Relaxed surfaces of WBa4O7 (C2/c)

Miller indices refer to the conventional cell with roughly a = 10.7 Å, b = 6.2 Å, c = 14.6 Å, beta = 119.4°. A slab's termination, or an adsorbate's site, needn't be the most stable one. Unless it was free, the lattice is the bulk crystal's, which may come from another functional.

A (001) slab (16 Ba, 28 O and 4 W atoms), relaxed in r2SCAN:
48
Lattice="6.095 0 0 0 10.5811 0 0 0 28.7337" pbc="T T F"
O 2.47 5.687 7.978
Ba 0.633 4.15 8.198
Ba 2.913 8.042 8.281
O 2.854 0.119 9.922
O 4.535 2.327 9.945
O 1.789 2.73 9.981
O 1.181 7.947 10
O 5.999 5.443 10.148
O 4.581 7.809 10.137
Ba 3.233 5.166 10.422
Ba 0.045 10.522 10.368
W 3.092 1.68 10.931
W 6.059 7.067 11.174
Ba 0.025 3.376 11.997
O 1.591 0.999 12.146
Ba 3.012 8.844 12.087
O 4.325 0.798 12.176
O 3.239 3.235 12.226
O 1.373 6.319 12.257
O 0.04 8.649 12.304
O 4.72 6.312 12.38
Ba 2.804 5.156 14.115
Ba 5.791 0.002 14.274
O 0.777 3.385 14.322
O 3.825 8.931 14.411
Ba 2.743 1.733 14.459
Ba 5.852 7.16 14.618
O 3.088 3.667 16.429
O 1.672 6.005 16.354
O 4.42 5.997 16.477
O 0.191 9.081 16.507
O 4.639 0.737 16.588
O 1.278 0.937 16.558
Ba 6.06 3.473 16.647
Ba 3.073 8.941 16.737
W 3.011 5.249 17.56
W 0.045 0.055 17.803
Ba 0.185 7.15 18.312
Ba 3.093 1.794 18.366
O 1.534 4.507 18.596
O 2.952 6.873 18.585
O 4.229 4.369 18.734
O 5.902 1.616 18.812
O 4.836 9.586 18.753
O 1.488 9.989 18.789
Ba 5.96 4.274 20.452
Ba 3.68 8.166 20.536
O 5.517 6.629 20.755
